Relaxed structures from a DFT study of these cases:
- the reaction BuNH2 → C4H10N* + H* (by C-H scission; BuNH2 = butylamine) on bare Mo(110)
- the reaction BuNH2 → C4H10N* + H* (by N-H scission; BuNH2 = butylamine) on bare Mo(110)
- butylamine adsorbed on bare Mo(110)

They can include metastable forms and reference structures, such as a clean host or a free molecule. Learned potentials proposed many of the starting structures, and made any amorphous part.

A slab (C4H11Mo64N), relaxed in r2SCAN+rVV10 with the first 32 atoms held:
80
Lattice="10.8912 0 0 -3.6304 10.2683 0 0 0 27.5" pbc="T T F"
Mo 0.908 1.284 6
Mo 3.63 1.284 6
Mo 6.353 1.284 6
Mo 9.076 1.284 6
Mo 0 3.851 6
Mo 2.723 3.851 6
Mo 5.446 3.851 6
Mo 8.168 3.851 6
Mo -0.908 6.418 6
Mo 1.815 6.418 6
Mo 4.538 6.418 6
Mo 7.261 6.418 6
Mo -1.815 8.985 6
Mo 0.908 8.985 6
Mo 3.63 8.985 6
Mo 6.353 8.985 6
Mo 0 0 8.223
Mo 2.723 0 8.223
Mo 5.446 0 8.223
Mo 8.168 0 8.223
Mo -0.908 2.567 8.223
Mo 1.815 2.567 8.223
Mo 4.538 2.567 8.223
Mo 7.261 2.567 8.223
Mo -1.815 5.134 8.223
Mo 0.908 5.134 8.223
Mo 3.63 5.134 8.223
Mo 6.353 5.134 8.223
Mo -2.723 7.701 8.223
Mo 0 7.701 8.223
Mo 2.723 7.701 8.223
Mo 5.446 7.701 8.223
Mo 6.353 1.284 10.45
Mo -0.002 3.849 10.45
Mo 2.722 3.849 10.447
Mo 8.167 3.85 10.449
Mo -0.906 6.419 10.448
Mo 4.539 6.418 10.449
Mo 3.628 8.99 10.449
Mo 0.908 1.285 10.457
Mo 3.632 1.282 10.458
Mo 9.077 1.283 10.453
Mo 5.431 3.863 10.463
Mo 1.831 6.406 10.457
Mo 7.263 6.418 10.455
Mo -1.817 8.982 10.46
Mo 0.904 8.985 10.451
Mo 6.35 8.984 10.456
Mo 0 0.006 12.59
Mo 5.445 0 12.591
Mo 8.165 0.006 12.592
Mo -0.909 2.569 12.592
Mo 1.804 2.556 12.583
Mo 4.53 2.554 12.573
Mo 7.266 2.555 12.579
Mo -1.807 5.133 12.578
Mo 0.896 5.128 12.566
Mo 6.361 5.136 12.582
Mo -2.716 7.702 12.59
Mo 0.003 7.701 12.59
Mo 2.72 7.715 12.562
Mo 5.441 7.722 12.575
Mo -0.907 10.265 12.597
Mo 3.635 5.132 12.717
H 6.418 5.081 14.897
N 3.568 5.151 15.019
H 2.67 4.699 15.181
H 3.444 6.125 15.286
H 5.342 7.254 15.348
H 7.86 7.138 15.454
H 4.701 3.485 15.573
C 4.582 4.522 15.902
C 5.915 5.24 15.874
C 5.86 6.732 16.17
C 7.245 7.336 16.341
H 7.199 8.417 16.474
H 6.577 4.74 16.589
H 4.201 4.509 16.931
H 5.258 6.908 17.071
H 7.763 6.901 17.199

A slab (C4H11Mo64N), relaxed in r2SCAN+rVV10 with the first 32 atoms held:
80
Lattice="10.8912 0 0 -3.6304 10.2683 0 0 0 27.5" pbc="T T F"
Mo 0.908 1.284 6
Mo 3.63 1.284 6
Mo 6.353 1.284 6
Mo 9.076 1.284 6
Mo 0 3.851 6
Mo 2.723 3.851 6
Mo 5.446 3.851 6
Mo 8.168 3.851 6
Mo -0.908 6.418 6
Mo 1.815 6.418 6
Mo 4.538 6.418 6
Mo 7.261 6.418 6
Mo -1.815 8.985 6
Mo 0.908 8.985 6
Mo 3.63 8.985 6
Mo 6.353 8.985 6
Mo 0 0 8.223
Mo 2.723 0 8.223
Mo 5.446 0 8.223
Mo 8.168 0 8.223
Mo -0.908 2.567 8.223
Mo 1.815 2.567 8.223
Mo 4.538 2.567 8.223
Mo 7.261 2.567 8.223
Mo -1.815 5.134 8.223
Mo 0.908 5.134 8.223
Mo 3.63 5.134 8.223
Mo 6.353 5.134 8.223
Mo -2.723 7.701 8.223
Mo 0 7.701 8.223
Mo 2.723 7.701 8.223
Mo 5.446 7.701 8.223
Mo 6.353 1.285 10.449
Mo -0.004 3.85 10.449
Mo 2.721 3.851 10.447
Mo 4.537 6.419 10.448
Mo 3.631 8.988 10.448
Mo 0.907 1.286 10.455
Mo 3.63 1.281 10.455
Mo 9.077 1.283 10.452
Mo 8.17 3.849 10.45
Mo 5.429 3.861 10.462
Mo -0.907 6.419 10.453
Mo 1.83 6.406 10.457
Mo 7.263 6.416 10.458
Mo -1.814 8.986 10.459
Mo 0.908 8.985 10.452
Mo 6.352 8.982 10.456
Mo 0 -0.001 12.592
Mo 8.168 0.001 12.589
Mo 1.795 2.557 12.575
Mo 4.529 2.559 12.575
Mo 7.276 2.563 12.579
Mo 9.98 2.57 12.592
Mo -1.811 5.135 12.59
Mo 0.904 5.127 12.572
Mo 6.366 5.144 12.566
Mo -2.718 7.703 12.596
Mo 0.001 7.701 12.593
Mo 2.728 7.712 12.569
Mo 5.452 7.719 12.579
Mo -0.91 10.26 12.589
Mo 1.819 10.261 12.583
Mo 3.624 5.14 12.719
H 4.491 2.617 14.894
N 3.75 5.136 15.024
H 5.816 4.825 15.204
H 3.691 6.133 15.217
H 2.884 4.725 15.367
H 5.566 0.417 15.589
H 6.854 2.59 15.561
C 4.903 4.555 15.754
C 4.789 3.051 15.872
C 6.082 2.389 16.318
C 5.929 0.889 16.51
H 3.964 2.787 16.545
H 6.88 0.42 16.764
H 4.984 5 16.752
H 6.435 2.857 17.244
H 5.21 0.661 17.3

A slab (C4H11Mo64N), relaxed in r2SCAN+rVV10 with the first 32 atoms held:
80
Lattice="10.8912 0 0 -3.6304 10.2683 0 0 0 27.5" pbc="T T F"
Mo 0.908 1.284 6
Mo 3.63 1.284 6
Mo 6.353 1.284 6
Mo 9.076 1.284 6
Mo 0 3.851 6
Mo 2.723 3.851 6
Mo 5.446 3.851 6
Mo 8.168 3.851 6
Mo -0.908 6.418 6
Mo 1.815 6.418 6
Mo 4.538 6.418 6
Mo 7.261 6.418 6
Mo -1.815 8.985 6
Mo 0.908 8.985 6
Mo 3.63 8.985 6
Mo 6.353 8.985 6
Mo 0 0 8.223
Mo 2.723 0 8.223
Mo 5.446 0 8.223
Mo 8.168 0 8.223
Mo -0.908 2.567 8.223
Mo 1.815 2.567 8.223
Mo 4.538 2.567 8.223
Mo 7.261 2.567 8.223
Mo -1.815 5.134 8.223
Mo 0.908 5.134 8.223
Mo 3.63 5.134 8.223
Mo 6.353 5.134 8.223
Mo -2.723 7.701 8.223
Mo 0 7.701 8.223
Mo 2.723 7.701 8.223
Mo 5.446 7.701 8.223
Mo 6.353 1.285 10.449
Mo 2.72 3.85 10.446
Mo -0.004 3.85 10.449
Mo 4.536 6.418 10.448
Mo 3.631 8.988 10.449
Mo 0.907 1.286 10.455
Mo 3.631 1.281 10.455
Mo 9.077 1.282 10.452
Mo 8.169 3.849 10.45
Mo 5.429 3.861 10.462
Mo -0.908 6.419 10.453
Mo 1.831 6.407 10.457
Mo 7.263 6.416 10.459
Mo -1.814 8.986 10.46
Mo 0.907 8.984 10.452
Mo 6.353 8.983 10.455
Mo 8.167 0.001 12.59
Mo 1.795 2.559 12.575
Mo 4.53 2.561 12.575
Mo 7.276 2.562 12.579
Mo 9.981 2.57 12.592
Mo -1.811 5.135 12.591
Mo 0.904 5.128 12.572
Mo 6.367 5.144 12.568
Mo -2.718 7.703 12.597
Mo 0 7.7 12.593
Mo 2.727 7.713 12.569
Mo 5.452 7.719 12.579
Mo -0.911 10.26 12.589
Mo 1.819 10.262 12.583
Mo 7.26 10.266 12.593
Mo 3.625 5.143 12.717
H 4.471 2.625 14.88
N 3.742 5.151 15.023
H 5.802 4.815 15.224
H 3.702 6.15 15.208
H 2.867 4.759 15.364
H 5.516 0.412 15.57
H 6.817 2.573 15.615
C 4.88 4.552 15.762
C 4.748 3.05 15.868
C 6.02 2.369 16.345
C 5.846 0.869 16.511
H 3.901 2.791 16.517
H 6.782 0.387 16.796
H 4.953 4.991 16.764
H 5.093 0.637 17.269
H 6.347 2.821 17.288

A slab (C4H11Mo64N), relaxed in r2SCAN+rVV10 with the first 32 atoms held:
80
Lattice="10.8912 0 0 -3.6304 10.2683 0 0 0 27.5" pbc="T T F"
Mo 0.908 1.284 6
Mo 3.63 1.284 6
Mo 6.353 1.284 6
Mo 9.076 1.284 6
Mo 0 3.851 6
Mo 2.723 3.851 6
Mo 5.446 3.851 6
Mo 8.168 3.851 6
Mo -0.908 6.418 6
Mo 1.815 6.418 6
Mo 4.538 6.418 6
Mo 7.261 6.418 6
Mo -1.815 8.985 6
Mo 0.908 8.985 6
Mo 3.63 8.985 6
Mo 6.353 8.985 6
Mo 0 0 8.223
Mo 2.723 0 8.223
Mo 5.446 0 8.223
Mo 8.168 0 8.223
Mo -0.908 2.567 8.223
Mo 1.815 2.567 8.223
Mo 4.538 2.567 8.223
Mo 7.261 2.567 8.223
Mo -1.815 5.134 8.223
Mo 0.908 5.134 8.223
Mo 3.63 5.134 8.223
Mo 6.353 5.134 8.223
Mo -2.723 7.701 8.223
Mo 0 7.701 8.223
Mo 2.723 7.701 8.223
Mo 5.446 7.701 8.223
Mo 3.63 1.28 10.449
Mo 2.724 3.849 10.447
Mo 4.54 6.418 10.447
Mo 7.265 6.418 10.45
Mo 0.908 8.983 10.449
Mo 0.908 1.286 10.456
Mo 6.353 1.284 10.451
Mo 9.075 1.282 10.46
Mo 8.168 3.849 10.453
Mo -0.003 3.853 10.458
Mo 5.431 3.862 10.457
Mo -0.908 6.419 10.451
Mo 1.833 6.407 10.462
Mo -1.817 8.986 10.452
Mo 3.631 8.987 10.455
Mo 6.354 8.982 10.455
Mo 0 0 12.593
Mo 5.441 0.005 12.582
Mo 8.171 0.008 12.588
Mo 1.809 2.549 12.579
Mo 4.533 2.556 12.568
Mo 7.26 2.567 12.591
Mo 9.979 2.566 12.597
Mo 0.894 5.123 12.567
Mo 6.356 5.142 12.572
Mo 9.071 5.132 12.591
Mo -2.718 7.697 12.593
Mo -0.016 7.704 12.577
Mo 2.731 7.706 12.578
Mo 5.465 7.711 12.575
Mo -0.907 10.266 12.59
Mo 3.635 5.127 12.72
H 2.736 7.643 14.881
N 3.529 5.121 15.026
H 3.582 4.123 15.214
H 1.466 5.429 15.239
H 4.401 5.524 15.365
H 1.644 9.83 15.582
H 0.41 7.64 15.684
C 2.387 5.706 15.771
C 2.497 7.21 15.876
C 1.224 7.866 16.387
H 3.354 7.483 16.503
C 1.37 9.371 16.539
H 2.327 5.269 16.774
H 0.437 9.831 16.866
H 0.938 7.413 17.343
H 2.151 9.625 17.261

A slab (C4H11Mo64N), relaxed in r2SCAN+rVV10 with the first 32 atoms held:
80
Lattice="10.8912 0 0 -3.6304 10.2683 0 0 0 27.5" pbc="T T F"
Mo 0.908 1.284 6
Mo 3.63 1.284 6
Mo 6.353 1.284 6
Mo 9.076 1.284 6
Mo 0 3.851 6
Mo 2.723 3.851 6
Mo 5.446 3.851 6
Mo 8.168 3.851 6
Mo -0.908 6.418 6
Mo 1.815 6.418 6
Mo 4.538 6.418 6
Mo 7.261 6.418 6
Mo -1.815 8.985 6
Mo 0.908 8.985 6
Mo 3.63 8.985 6
Mo 6.353 8.985 6
Mo 0 0 8.223
Mo 2.723 0 8.223
Mo 5.446 0 8.223
Mo 8.168 0 8.223
Mo -0.908 2.567 8.223
Mo 1.815 2.567 8.223
Mo 4.538 2.567 8.223
Mo 7.261 2.567 8.223
Mo -1.815 5.134 8.223
Mo 0.908 5.134 8.223
Mo 3.63 5.134 8.223
Mo 6.353 5.134 8.223
Mo -2.723 7.701 8.223
Mo 0 7.701 8.223
Mo 2.723 7.701 8.223
Mo 5.446 7.701 8.223
Mo 9.078 1.279 10.449
Mo 8.169 3.851 10.448
Mo -0.905 6.419 10.447
Mo 4.539 6.417 10.45
Mo 6.351 8.984 10.449
Mo 0.91 1.284 10.451
Mo 3.632 1.286 10.459
Mo 6.357 1.285 10.456
Mo 2.722 3.85 10.451
Mo -0.016 3.862 10.459
Mo 5.443 3.85 10.454
Mo 1.817 6.419 10.451
Mo 7.277 6.405 10.464
Mo -1.817 8.985 10.457
Mo 0.905 8.984 10.457
Mo 3.628 8.986 10.453
Mo 0.001 0.002 12.591
Mo 2.724 0.004 12.596
Mo 7.255 2.541 12.569
Mo 1.811 2.568 12.592
Mo 4.53 2.561 12.586
Mo 9.982 2.554 12.567
Mo 0.916 5.141 12.568
Mo 3.62 5.133 12.584
Mo 6.344 5.133 12.581
Mo -2.716 7.721 12.564
Mo 0.009 7.713 12.586
Mo 2.724 7.702 12.589
Mo 5.442 7.711 12.579
Mo 1.812 10.265 12.596
Mo 4.541 10.263 12.592
Mo 9.077 5.123 12.722
H 6.432 5.195 14.863
N 9.083 5.097 15.03
H -0.858 4.77 15.2
H -1.823 6.067 15.339
H 8.073 3.303 15.378
H 4.01 5.012 15.587
C 8.13 4.295 15.838
H 5.633 3.121 15.914
C 6.762 4.935 15.89
H 6.812 5.9 16.411
C 5.706 4.037 16.513
C 4.346 4.714 16.587
H 8.516 4.17 16.857
H 3.59 4.046 17.001
H 4.384 5.616 17.202
H 6.032 3.73 17.514

A slab (C4H11Mo64N), relaxed in r2SCAN+rVV10 with the first 32 atoms held:
80
Lattice="10.8912 0 0 -3.6304 10.2683 0 0 0 27.5" pbc="T T F"
Mo 0.908 1.284 6
Mo 3.63 1.284 6
Mo 6.353 1.284 6
Mo 9.076 1.284 6
Mo 0 3.851 6
Mo 2.723 3.851 6
Mo 5.446 3.851 6
Mo 8.168 3.851 6
Mo -0.908 6.418 6
Mo 1.815 6.418 6
Mo 4.538 6.418 6
Mo 7.261 6.418 6
Mo -1.815 8.985 6
Mo 0.908 8.985 6
Mo 3.63 8.985 6
Mo 6.353 8.985 6
Mo 0 0 8.223
Mo 2.723 0 8.223
Mo 5.446 0 8.223
Mo 8.168 0 8.223
Mo -0.908 2.567 8.223
Mo 1.815 2.567 8.223
Mo 4.538 2.567 8.223
Mo 7.261 2.567 8.223
Mo -1.815 5.134 8.223
Mo 0.908 5.134 8.223
Mo 3.63 5.134 8.223
Mo 6.353 5.134 8.223
Mo -2.723 7.701 8.223
Mo 0 7.701 8.223
Mo 2.723 7.701 8.223
Mo 5.446 7.701 8.223
Mo 6.353 1.279 10.446
Mo 9.065 1.277 10.442
Mo 8.178 3.843 10.445
Mo 5.446 3.851 10.44
Mo -0.898 6.42 10.45
Mo 7.259 6.421 10.447
Mo 0.909 8.982 10.447
Mo 0.893 1.282 10.458
Mo 3.62 1.281 10.456
Mo 0.009 3.845 10.465
Mo 2.716 3.857 10.459
Mo 1.813 6.425 10.451
Mo 4.541 6.418 10.459
Mo -1.812 8.988 10.452
Mo 3.629 8.984 10.46
Mo 6.345 8.978 10.453
Mo 2.733 0.004 12.6
Mo 5.443 0.003 12.59
Mo 10.883 0.006 12.589
Mo 4.564 2.553 12.568
Mo 7.251 2.57 12.573
Mo 0.869 5.109 12.642
Mo 3.654 5.136 12.57
Mo 6.369 5.129 12.585
Mo 9.051 5.164 12.565
Mo -2.714 7.699 12.584
Mo 0.007 7.696 12.587
Mo 2.709 7.711 12.59
Mo 5.451 7.724 12.587
Mo 4.534 10.259 12.591
Mo 1.842 2.646 12.683
Mo 9.934 2.587 12.669
H 1.438 0.889 13.692
C 1.466 3.847 14.643
H 0.896 4.841 14.648
H 3.536 4.611 14.732
N -0.756 2.715 14.938
H 9.51 3.482 15.174
H 9.718 1.878 15.335
C 2.761 4.176 15.403
C 0.583 2.955 15.527
H 1.069 1.985 15.646
H 3.228 3.242 15.741
H 2.167 6.096 16.198
H 0.457 3.384 16.53
C 2.597 5.158 16.56
H 3.562 5.385 17.015
H 1.946 4.762 17.342

A slab (C4H11Mo64N), relaxed in r2SCAN+rVV10 with the first 32 atoms held:
80
Lattice="10.8912 0 0 -3.6304 10.2683 0 0 0 27.5" pbc="T T F"
Mo 0.908 1.284 6
Mo 3.63 1.284 6
Mo 6.353 1.284 6
Mo 9.076 1.284 6
Mo 0 3.851 6
Mo 2.723 3.851 6
Mo 5.446 3.851 6
Mo 8.168 3.851 6
Mo -0.908 6.418 6
Mo 1.815 6.418 6
Mo 4.538 6.418 6
Mo 7.261 6.418 6
Mo -1.815 8.985 6
Mo 0.908 8.985 6
Mo 3.63 8.985 6
Mo 6.353 8.985 6
Mo 0 0 8.223
Mo 2.723 0 8.223
Mo 5.446 0 8.223
Mo 8.168 0 8.223
Mo -0.908 2.567 8.223
Mo 1.815 2.567 8.223
Mo 4.538 2.567 8.223
Mo 7.261 2.567 8.223
Mo -1.815 5.134 8.223
Mo 0.908 5.134 8.223
Mo 3.63 5.134 8.223
Mo 6.353 5.134 8.223
Mo -2.723 7.701 8.223
Mo 0 7.701 8.223
Mo 2.723 7.701 8.223
Mo 5.446 7.701 8.223
Mo 0.887 1.281 10.435
Mo 5.46 3.847 10.449
Mo -0.905 6.411 10.45
Mo 1.813 6.414 10.445
Mo 0.91 8.985 10.445
Mo 3.618 1.295 10.466
Mo 6.353 1.293 10.451
Mo 9.076 1.286 10.457
Mo 0.006 3.842 10.456
Mo 2.731 3.839 10.462
Mo 8.169 3.849 10.453
Mo 4.54 6.418 10.455
Mo 7.263 6.418 10.457
Mo -1.818 8.987 10.457
Mo 3.632 8.986 10.454
Mo 6.349 8.982 10.457
Mo 10.884 0.009 12.592
Mo -0.886 2.559 12.583
Mo 7.231 2.568 12.587
Mo -1.809 5.14 12.583
Mo 6.384 5.123 12.584
Mo 0.895 5.157 12.596
Mo 3.649 5.172 12.557
Mo 0.028 7.691 12.606
Mo 2.742 7.696 12.574
Mo 5.465 7.709 12.595
Mo 8.147 7.705 12.587
Mo -0.946 10.237 12.561
Mo 1.815 10.25 12.607
Mo 4.527 10.266 12.59
Mo 4.529 2.54 12.667
Mo 1.826 2.595 12.661
H 0.349 9.383 13.706
N 3.191 2.716 14.361
H 3.591 4.757 14.805
H 3.223 1.856 14.905
H 1.16 4.57 14.979
C 3.164 3.853 15.296
H 0.979 2.216 15.787
C 1.782 4.208 15.825
H -0.948 3.778 16.04
H 3.852 3.65 16.126
C 1.041 3.057 16.488
H 1.871 5.059 16.508
C -0.366 3.458 16.91
H -0.895 2.626 17.376
H 1.615 2.704 17.353
H -0.346 4.288 17.619

A slab (C4H11Mo64N), relaxed in r2SCAN+rVV10 with the first 32 atoms held:
80
Lattice="10.8912 0 0 -3.6304 10.2683 0 0 0 27.5" pbc="T T F"
Mo 0.908 1.284 6
Mo 3.63 1.284 6
Mo 6.353 1.284 6
Mo 9.076 1.284 6
Mo 0 3.851 6
Mo 2.723 3.851 6
Mo 5.446 3.851 6
Mo 8.168 3.851 6
Mo -0.908 6.418 6
Mo 1.815 6.418 6
Mo 4.538 6.418 6
Mo 7.261 6.418 6
Mo -1.815 8.985 6
Mo 0.908 8.985 6
Mo 3.63 8.985 6
Mo 6.353 8.985 6
Mo 0 0 8.223
Mo 2.723 0 8.223
Mo 5.446 0 8.223
Mo 8.168 0 8.223
Mo -0.908 2.567 8.223
Mo 1.815 2.567 8.223
Mo 4.538 2.567 8.223
Mo 7.261 2.567 8.223
Mo -1.815 5.134 8.223
Mo 0.908 5.134 8.223
Mo 3.63 5.134 8.223
Mo 6.353 5.134 8.223
Mo -2.723 7.701 8.223
Mo 0 7.701 8.223
Mo 2.723 7.701 8.223
Mo 5.446 7.701 8.223
Mo 6.354 1.285 10.448
Mo 2.724 3.849 10.45
Mo -0.005 3.851 10.45
Mo 4.54 6.419 10.447
Mo 0.907 8.984 10.449
Mo 3.631 8.987 10.449
Mo 0.908 1.287 10.457
Mo 3.631 1.282 10.455
Mo 9.077 1.283 10.451
Mo 8.169 3.85 10.45
Mo 5.43 3.861 10.462
Mo -0.909 6.42 10.451
Mo 1.831 6.406 10.457
Mo 7.263 6.416 10.457
Mo -1.813 8.988 10.46
Mo 6.352 8.983 10.457
Mo 8.167 0.003 12.593
Mo 1.794 2.561 12.575
Mo 4.539 2.556 12.582
Mo 7.274 2.565 12.579
Mo 9.978 2.568 12.591
Mo -1.816 5.135 12.592
Mo 0.893 5.13 12.563
Mo 6.362 5.146 12.573
Mo -2.72 7.7 12.597
Mo 0 7.698 12.592
Mo 2.725 7.712 12.565
Mo 5.451 7.715 12.584
Mo -0.908 10.259 12.589
Mo 1.822 10.259 12.58
Mo 7.255 10.267 12.592
Mo 3.632 5.126 12.717
H 4.576 2.487 14.901
N 3.578 5.158 15.02
H 3.695 6.153 15.195
H 2.172 2.79 15.348
H 2.617 4.941 15.273
H 3.12 0.449 15.471
H 5.522 4.634 15.579
C 4.261 2.912 15.878
C 4.503 4.407 15.906
C 2.833 2.475 16.173
C 2.718 0.969 16.349
H 1.68 0.656 16.47
H 4.949 2.45 16.594
H 4.387 4.77 16.934
H 2.466 2.989 17.071
H 3.287 0.629 17.217
